Relaxed structures: amorphous Ge28As6Se46Te20

A learned potential made each cell by melting and quenching, and DFT then relaxed it at 0 K.

A cell of the glass, with its volume free (6 As, 28 Ge, 46 Se and 20 Te atoms), relaxed in r2SCAN+rVV10:
100
Lattice="14.4478 0 0 0 14.4478 0 0 0 14.4478" pbc="T T T"
Te 9.733 7.994 0.026
Se 1.232 3.709 0.303
Ge 6.395 1.245 0.406
Ge 13.43 2.99 0.445
Se 3.727 8.382 0.483
Ge 1.747 13.168 0.704
Te 7.279 10.834 0.844
Se 4.627 2.647 1.128
Te 11.7 9.392 1.277
Se 0.073 11.603 1.503
Se 3.789 12.148 1.491
Se 6.521 6.57 1.594
As 13.161 7.235 1.63
Ge 5.605 8.964 1.727
Ge 11.405 0.792 1.803
Ge 9.138 1.791 1.808
Se 1.434 0.688 1.974
Se 7.454 0.151 2.221
Ge 8.819 7.073 2.327
Se 11.037 13.033 2.598
As 10.438 5.196 2.689
Se 2.95 6.114 2.92
Te 12.791 2.643 2.972
As 5.537 3.025 3.336
Ge 5.219 5.478 3.421
Se 8.853 3.539 3.453
Te 0.127 8.087 3.743
As 0.898 11.533 3.731
Se 8.703 8.875 3.899
Se 4.821 9.368 3.961
Ge 1.782 13.852 3.95
Se 4.128 13.772 4.51
Te 3.342 3.156 4.799
Te 7.871 12.07 4.832
Ge 11.563 13.034 4.915
Te 11.228 5.813 5.139
Ge 1.657 6.139 5.077
Ge 6.667 8.391 5.084
Te 12.141 8.364 5.083
Se 13.538 11.716 5.338
Se 6.386 6.042 5.395
Se 0.23 4.159 5.554
Se 0.986 0.376 5.946
Se 11.697 0.803 5.88
Ge 3.324 0.889 6.146
Te 7.257 1.442 6.054
Se 10.018 11.629 6.075
Te 2.556 9.604 6.589
As 6.485 13.392 6.688
Ge 9.625 1.315 6.972
Te 2.893 6.966 7.423
Se 6.73 9.019 7.39
Te 4.835 10.736 7.665
Te 10.204 3.697 7.852
Ge 0.01 4.533 7.935
Se 13.709 6.712 8.244
Se 10.006 7.783 8.237
Se 2.28 3.975 8.51
Se 6.175 4.261 8.616
Se 12.396 10.536 8.569
Te 3.979 0.636 8.672
Se 7.705 12.654 8.659
Ge 9.122 0.049 9.018
Se 0.164 13.353 9.101
Te 2.69 12.707 9.288
Te 13.043 2.773 9.395
Ge 11.592 6.132 9.482
Ge 8.242 3.681 9.625
Se 4.073 7.518 9.824
Ge 10.897 9.206 9.863
Se 11.198 14.025 10.109
Ge 13.845 11.397 10.22
Ge 5.734 5.914 10.288
Se 7.858 1.467 10.541
Te 1.403 9.852 10.578
As 7.794 7.202 10.732
Ge 1.963 3.721 10.862
Se 9.213 10.569 10.962
Se 0.423 1.96 11.077
Se 8.967 5.172 11.345
Se 11.924 7.774 11.387
Se 1.268 5.916 11.453
Se 3.951 2.811 11.748
Ge 10.614 12.301 11.701
Se 4.615 11.03 12.161
Ge 10.086 1.238 12.362
Se 12.761 11.576 12.365
Ge 4.431 8.425 12.534
Te 5.155 4.905 12.659
Se 1.692 13.334 12.846
Se 6.768 7.59 12.918
Ge 2.163 10.836 13.028
Se 5.673 14.262 13.112
Se 9.432 13.475 13.365
Ge 0.224 5.458 13.49
Se 12.408 4.686 13.555
Te 12.678 0.66 13.961
Se 8.336 2.606 14.114
Ge 5.34 12.132 14.152
Se 0.379 7.625 14.426

A cell of the glass, with its volume free (6 As, 28 Ge, 46 Se and 20 Te atoms), relaxed in r2SCAN+rVV10:
100
Lattice="14.8345 0 0 0 14.8345 0 0 0 14.8345" pbc="T T T"
As 0.599 9.908 0.226
Te 8.218 11.735 0.447
Se 5.369 6.174 0.552
Ge 0.076 3.917 0.872
Se 4.977 2.086 1.18
Te 14.518 12.167 1.179
Se 10.964 2.157 1.326
Se 2.233 4.733 1.39
Ge 10.367 14.679 1.413
As 12.867 7.842 1.488
Te 7.825 14.26 1.546
Ge 12.043 11.541 1.648
Se 0.321 8.334 2.084
Te 4.986 11.145 2.215
Ge 3.068 2.753 2.385
Se 7.848 8.537 2.451
Se 1.791 0.734 2.576
Se 13.462 4.257 2.717
Se 11.535 9.464 2.682
Te 10.178 5.547 2.77
Ge 13.183 1.717 3.329
Ge 9.963 3.006 3.341
Te 11.489 13.409 3.378
Se 7.704 2.295 3.453
Ge 6.69 10.118 3.879
Ge 8.193 6.718 3.95
Te 2.918 11.315 3.995
Se 5.483 14.531 4.2
Se 6.218 5.535 4.494
Se 3.497 3.056 4.695
Se 8.343 11.63 4.697
Ge 0.214 4.56 4.788
Ge 1.858 1.335 4.897
Se 12.926 7.211 4.922
Se 11.366 2.117 4.99
Te 14.419 10.831 5.129
Ge 3.926 13.241 5.469
Se 14.623 2.174 5.65
Se 5.473 9.079 5.641
Ge 6.997 13.362 5.633
Se 1.912 7.425 5.81
Ge 7.852 2.089 5.852
Se 9.219 7.708 5.851
Se 13.111 5.223 6.149
Ge 14.59 8.394 6.117
Se 8.725 14.815 6.432
Se 2.132 14.443 6.468
Se 9.158 3.97 6.616
Ge 6.915 4.807 6.68
Se 11.217 10.271 6.927
Ge 7.264 8.314 7.005
Se 5.895 2.691 7.094
Se 12.829 13.813 7.083
Se 5.399 12.603 7.228
Ge 13.242 11.495 7.323
As 3.112 8.279 7.747
Se 2.255 10.505 8.081
Se 6.354 6.472 8.255
Se 13.965 8.162 8.399
Te 10.796 6.508 8.816
Se 7.747 9.79 8.831
Ge -0.001 10.29 8.908
Ge 10.022 10.603 8.935
Ge 11.415 14.013 8.966
Se 10.956 1.509 9.055
Se 9.345 12.886 9.082
Te 2.186 6.732 9.722
Te 6.628 0.397 10
Te 2.598 13.624 10.355
Te 4.034 1.085 10.506
As 10.545 4.597 10.509
Se 8.16 4.2 10.715
Ge 9.413 7.826 10.747
Ge 12.441 1.282 10.883
Se 14.481 2.508 10.858
Te 4.669 9.807 10.873
Se 12.724 13.749 10.937
Se 10.893 9.861 10.966
Ge 2.398 8.671 11.392
Te 0.456 10.496 11.475
As 6.119 7.772 11.718
Te 7.12 13.295 12.033
Se 4.413 4.173 12.559
Se 11.479 2.229 12.83
Te 10.676 6.07 12.778
Ge 8.136 5.198 12.895
Ge 13.743 2.947 13.068
Ge 4.444 6.521 13.121
Te 2.895 12.804 13.072
Se 2.345 7.558 13.506
Se 7.076 8.945 13.558
Te 5.166 14.173 13.724
Se 14.094 5.151 13.845
Te 13.266 8.939 13.926
Se 11.117 13.975 14.098
Se 7.89 3.285 14.412
As 10.705 11.665 14.399
Ge 5.63 3.858 14.587
Ge 7.78 6.948 14.747
Se 14.816 1.715 14.804

A cell of the glass, with its volume free (6 As, 28 Ge, 46 Se and 20 Te atoms), relaxed in r2SCAN+rVV10:
100
Lattice="14.5944 0 0 0 14.5944 0 0 0 14.5944" pbc="T T T"
Se 13.29 6.112 0.17
Se 10.816 13.06 0.199
Se 5.081 2.394 0.312
Se 3.63 6.114 0.341
Ge 10.569 0.822 0.371
Se 6.927 12.651 0.427
As 9.014 11.526 0.804
Ge 5.973 6.39 0.911
Te 1.972 12.533 1.075
Ge 8.769 4.112 1.196
Te 12.872 1.526 1.289
Se 8.567 1.709 1.318
Ge 11.342 6.956 1.276
Se 2.789 8.886 1.991
Se 11.81 9.108 2.131
Se 6.66 4.552 2.271
Te 6.256 8.652 2.315
Te 1.644 0.096 2.723
Te 10.783 4.852 2.72
Ge 2.682 11.042 3.067
Te 5.509 13.932 3.26
Se 2.204 5.401 3.432
Se 13.388 11.802 3.384
Te 8.968 11.893 3.42
Ge 10.078 9.564 3.745
Te 12.232 1.109 3.895
Ge 2.322 7.702 3.958
Te 8.184 7.774 4.036
Ge 14.129 13.93 4.109
Te 4.885 11.52 4.436
Ge 0.62 10.684 4.451
Se 0.157 8.348 4.616
Se 8.465 1.098 4.829
Se 1.339 2.433 4.879
Te 13.231 5.069 5.155
Se 4.208 8.287 5.369
As 1.239 4.756 5.546
Ge 6.35 0.152 5.592
Se 11.554 9.371 5.629
Te 5.246 2.518 6.093
Te 8.436 4.587 6.328
Se 10.872 13.078 6.403
Ge 0.467 13.565 6.424
Ge 2.823 1.8 6.658
Se 2.796 14.042 6.707
Se 0.628 11.222 6.75
Ge 9.129 2.028 6.88
As 10.22 6.629 7.018
Se 11.478 2.041 7.239
Te 6.694 12.846 7.178
Ge 10.848 10.877 7.327
Ge 3.672 7.57 7.546
Te 12.574 5.858 7.734
Se 4.359 5.255 7.912
Se 1.327 7.475 7.993
Ge 11.831 14.419 8.109
Se 8.82 10.078 8.306
Ge 6.676 4.961 8.419
Te 1.461 3.044 8.488
Se 14.151 14.334 8.477
Se 7.805 1.088 8.608
Se 4.629 9.251 8.953
Se 12.323 10.571 9.127
Ge 9.549 6.349 9.394
Se 7.286 6.994 9.449
Ge 7.719 3.131 9.828
Se 4.152 0.582 9.932
Se 9.877 4.117 10.163
Ge 10.292 9.863 10.197
Se 10.857 14.21 10.233
Ge 1.425 8.119 10.296
Se 1.077 10.449 10.298
Ge 2.67 2.305 10.654
Se 13.442 2.917 10.877
Te 4.04 7.781 10.944
Se 10.745 7.608 10.953
Se 14.491 6.59 11.238
Se 7.356 13.59 11.292
Se 3.737 4.251 11.515
Ge 12.22 1.002 11.606
Ge 5.723 0.684 11.72
Se 6.932 2.71 12.009
Se 9.689 11.13 12.027
Ge 0.691 2.004 12.158
Se 7.177 9.711 12.371
Se 4.145 11.548 12.54
As 0.562 10.838 12.636
Te 14.191 14.287 12.693
Ge 6.52 11.938 12.763
Se 10.427 1.893 12.87
Te 12.651 9.974 12.953
As 4.737 9.312 13.061
Se 6.716 5.98 13.267
Ge 14.037 7.809 13.266
As 8.995 5.356 13.57
Se 1.569 8.877 13.63
Se 4.307 0.542 13.669
Ge 3.538 3.953 13.886
Te 1.091 3.318 14.365
Se 9.504 7.491 14.523

A cell of the glass, with its volume free (6 As, 28 Ge, 46 Se and 20 Te atoms), relaxed in r2SCAN+rVV10:
100
Lattice="14.7216 0 0 0 14.7216 0 0 0 14.7216" pbc="T T T"
Se 2.286 1.795 0.211
Se 5.003 10.505 0.215
Se 9.461 7.203 0.258
Se 6.081 14.69 0.388
Se 11.602 4.51 0.705
Se 0.419 5.674 0.755
Ge 3.221 11.864 0.961
Te 7.712 3.699 1.199
Se 3.945 7.153 1.215
Ge 2.669 5.147 1.32
Te 7.457 8.233 1.554
Se 1.423 10.433 1.652
As 9.721 5.459 1.849
Se 12.892 1.239 2.035
Te 12.849 8.529 2.012
Ge 2.723 8.679 2.61
Se 12.402 12.473 2.584
Ge 12.14 3.372 2.727
Se 3.66 13.472 2.665
Ge 14.414 6.577 2.844
Se 9.028 14.646 2.77
Ge 8.477 2.218 3.18
Ge 11.373 14.569 3.177
Se 2.967 3.787 3.25
As 5.219 4.518 3.761
Te 4.844 9.524 3.862
Te 7.701 7.085 3.975
Se 9.929 10.606 4.035
Se 1.443 7.493 4.202
Se 10.308 3.269 4.282
Te 13.855 4.482 4.328
Ge 11.981 9.344 4.342
Ge 4.522 12.042 4.346
Se 0.779 13.657 4.635
Te 6.343 2.236 4.654
Se 6.796 12.611 4.676
Ge 13.286 12.775 4.809
Se 11.602 7.285 5.362
Se 11.722 14.434 5.528
Te 8.419 9.35 5.623
Se 3.24 1.714 5.814
Se 13.39 10.619 5.818
Se 4.806 5.392 5.993
Se 3.312 12.252 6.391
Ge 1.252 0.474 6.451
As 6.72 14.215 6.473
Se 14.143 1.868 6.784
Ge 3.109 3.926 6.82
Se 1.096 5.147 6.962
Te 8.767 5.846 7.24
Ge 10.371 8.171 7.338
Se 11.011 2.712 7.682
Te 8.913 13.565 7.729
Ge 5.112 12.87 7.794
Se 12.659 6.111 8.441
As 0.298 3.376 8.465
Ge 1.804 14.169 8.667
Ge 10.693 4.778 8.774
Se 5.32 7.577 8.792
Se 6.168 11.008 8.786
Se 0.546 12.128 8.931
Se 12.08 13.959 8.919
Ge 6.975 5.922 9.288
Te 3.182 3.286 9.37
Se 4.045 14.154 9.475
Ge 11.263 1.349 9.626
Te 6.21 3.519 9.61
Te 12.057 10.314 9.83
Ge 8.003 12.177 9.752
Te 9.39 10.001 10.205
As 2.293 5.774 10.296
Ge 13.969 13.564 10.331
Se 0.723 0.696 10.432
Se 9.087 1.07 10.502
Ge 13.536 6.354 10.666
Te 0.389 8.468 10.656
Se 8.311 6.913 10.977
Ge 4.782 8.324 11.045
Ge 10.041 5.235 11.15
Te 3.109 10.288 11.093
Se 12.313 2.332 11.519
Se 0.447 4.741 11.469
Se 7.539 13 11.99
Se 4.696 1.308 12.106
Se 6.577 9.391 12.209
Te 3.908 6.223 12.296
Se 11.786 6.452 12.254
Ge 10.165 13.145 12.284
Ge 12.553 10.744 12.409
Ge 10.146 1.818 12.509
As 5.092 11.303 12.641
Se 13.54 12.95 12.558
Ge 6.983 0.827 12.954
Te 8.761 3.954 12.966
Te 14.361 9.016 13.229
Se 2.505 13.152 13.822
Te 10.543 10.972 13.972
Se 10.094 0.128 14.115
Ge 3.98 0.343 14.102
Se 3.382 3.774 14.203

A cell of the glass, with its volume free (6 As, 28 Ge, 46 Se and 20 Te atoms), relaxed in r2SCAN+rVV10:
100
Lattice="14.528 0 0 0 14.528 0 0 0 14.528" pbc="T T T"
Te 4.242 3.104 0.039
Se 3.733 6.892 0.494
Se 3.436 10.471 0.492
Te 8.474 2.988 0.572
Ge 11.154 8.781 1.139
Se 11.124 11.157 1.312
Ge 13.402 3.929 1.426
Se 13.386 8.069 1.351
Ge 13.331 0.584 1.473
Te 1.088 13.058 1.65
Te 8.689 0.737 2.138
Se 3.283 14.335 2.089
Se 11.741 2.503 2.26
Se 9.71 7.249 2.253
Te 6.756 4.908 2.567
Se 0.112 5.065 3.128
Se 1.624 9.205 3.136
Se 5.63 8.924 3.171
As 12.515 11.092 3.289
Te 6.276 0.632 3.541
Ge 13.277 6.987 3.474
Se 12.232 13.435 3.736
Se 3.341 3.403 3.816
Te 8.837 12.218 4.034
Ge 2.748 1.132 4.071
Ge 0.101 13.416 4.103
Ge 5.706 3.148 4.183
Ge 5.776 6.734 4.253
Se 0.409 1.259 4.429
As 10.83 6.988 4.354
Ge 3.6 9.003 4.442
Te 9.956 4.371 4.509
Se 0.059 8.525 4.832
Te 10.557 10.227 4.906
Se 3.703 6.865 5.481
Se 7.641 7.2 5.674
Se 3.812 0.105 5.866
As 6.286 10.796 5.861
Se 3.864 10.916 5.871
Se 0.683 12.066 5.864
As 12.041 3.963 6.108
Se 6.057 3.786 6.424
Ge 8.768 13.447 6.365
Te 8.783 1.513 6.669
Ge 8.248 4.987 6.732
Ge 1.542 14.342 7.034
Te 11.526 1.569 7.107
Se 12.536 8.821 7.146
Se 6.641 12.755 7.351
Se 0.479 5.52 7.568
Te 10.854 12.727 7.776
Te 9.728 8.823 7.921
Te 6.697 8.998 7.881
Se 11.242 5.224 8.032
Ge 13.029 6.784 8.198
Se 2.294 2.349 8.342
Se 2.905 13.038 8.814
Se 4.275 5.771 9.213
Se 1.913 8.621 9.18
Ge 1.932 6.222 9.309
Ge 7.275 11.023 9.533
Se 14.004 11.139 9.505
Ge 3.942 0.896 9.59
Se 7.533 6.071 9.65
Ge 9.42 12.303 9.862
Se 14.019 14.509 10.021
Ge 0.941 1.873 10.217
As 9.391 7.499 10.203
Ge 1.045 12.754 10.277
Te 13.622 3.672 10.468
Se 12.898 7.388 10.513
Ge 0.032 9.076 10.539
Se 8.661 14.324 10.893
Se 5.637 12.042 10.97
Se 10.349 4.12 11.233
Se 11.035 11.188 11.199
Se 6.591 2.799 11.25
Se 7.803 9.109 11.287
Ge 8.152 4.604 11.498
Se 1.568 5.523 11.557
Ge 3.867 6.148 11.551
Se 2.642 1.278 11.713
Te 4.283 8.842 11.733
Ge 7.218 13.141 12.347
Se 2.145 12.57 12.403
Ge 9.451 10.228 12.635
Te 11.084 1.4 12.731
Ge 12.995 3.146 12.943
Se 0.298 9.068 12.906
Ge 2.323 10.269 12.917
Se 10.561 8.287 13.425
Ge 6.442 2.18 13.557
Ge 4.959 5.388 13.648
Te 7.495 6.013 13.667
Se 5.821 14.418 13.752
Te 12.322 13.771 13.906
Se 8.223 11.708 14.017
Se 12.586 5.21 14.12
As 5.067 8.775 14.37
Te 0.461 2.303 14.505

A cell of the glass, with its volume free (6 As, 28 Ge, 46 Se and 20 Te atoms), relaxed in r2SCAN+rVV10:
100
Lattice="14.5979 0 0 0 14.5979 0 0 0 14.5979" pbc="T T T"
Ge 14.352 1.605 0.076
Te 6.951 9.45 0.344
As 14.506 9.868 0.263
As 3.126 3.049 0.469
Ge 5.997 5.48 0.529
Te 6.251 13.67 0.611
Se 0.803 3.626 0.747
Se 10.751 8.621 0.874
Se 14.561 14.092 1.194
Ge 2.317 11.486 1.53
Se 10.409 13.375 1.719
Se 4.068 9.697 1.762
Te 3.768 5.172 1.866
Te 0.457 7.864 1.927
Ge 11.419 2.85 1.967
Se 11.771 5.206 2.238
Te 7.938 5.915 2.2
Se 9.121 2.381 2.371
Ge 6.889 13.831 3.079
Ge 9.201 0.143 3.242
Se 3.466 12.888 3.339
Ge 4.664 10.914 3.688
Se 1.886 1.255 3.785
Se 12.805 2.097 3.769
Ge 13.9 9.079 3.866
Se 14.339 11.411 3.858
Se 6.989 11.575 3.868
Se 6.028 1.251 4.007
Se 0.699 5.125 4.032
Ge 13.011 4.442 4.095
Se 11.58 8.49 4.171
As 6.633 6.519 4.386
Se 8.068 8.486 4.537
Ge 3.921 1.28 5.03
Ge 1.667 3.238 5.086
Se 3.966 9.17 5.198
Se 3.938 3.613 5.619
Te 7.927 4.583 5.594
Te 9.306 0.604 5.872
Se 0.101 8.185 5.901
Se 10.999 11.507 5.939
Ge 13.486 11.904 6.021
Se 13.308 14.238 6.019
Ge 12.448 7.425 6.105
Se 12.046 5.086 6.187
Se 2.385 12.835 6.496
Ge 7.704 9.321 6.742
Se 6.883 11.63 6.996
Ge 11.149 13.776 6.952
Se 0.439 2.751 7.091
As 3.852 14.591 7.149
Te 1.608 5.953 7.462
Ge 9.982 9.869 7.588
Te 3.834 9.899 7.748
Te 8.489 5.852 8.002
Se 14.25 10.944 8.069
Ge 2.126 1.428 8.181
Te 6.387 7.671 8.248
Se 11.647 8.268 8.195
Ge 1.369 12.518 8.633
Ge 2.538 7.915 8.899
Se 9.819 3.026 8.971
Ge 7.522 12.107 9.238
Se 7.489 14.5 9.157
Se 3.671 2.793 9.379
Te 12.06 1.864 9.512
Te 11.262 13.84 9.535
Se 0.751 0.024 9.558
Ge 2.446 4.804 9.617
Te 13.097 5.153 9.673
Se 9.602 10.927 9.67
Se 0.524 8.485 10.097
Se 2.845 11.52 10.335
Se 3.914 6.549 10.365
Se 6.748 3.765 10.526
As 9.059 3.488 11.229
Te 0.514 4.231 11.268
Se 6.394 11.908 11.359
Te 9.347 6.091 11.523
Te 12.027 9.079 11.531
Ge 1.182 10.249 11.544
Ge 6.979 14.231 11.468
Ge 11.926 6.446 11.594
Se 4.948 0.641 12.147
Te 13.935 11.929 12.269
Ge 5.614 2.915 12.469
Se 0.791 1.021 12.631
Se 8.885 0.4 12.739
Se 3.556 4.08 12.854
Te 9.943 11.587 13.109
Te 5.768 7.51 13.439
Se 13.125 6.113 13.613
Se 1.786 9.087 13.562
As 9.247 9.127 13.672
Ge 0.98 13.485 13.692
Ge 12.645 8.426 13.993
Se 3.134 12.661 14.045
Se 12.025 2.112 14.381
Se 6.869 3.325 14.44
Ge 8.748 13.362 14.554
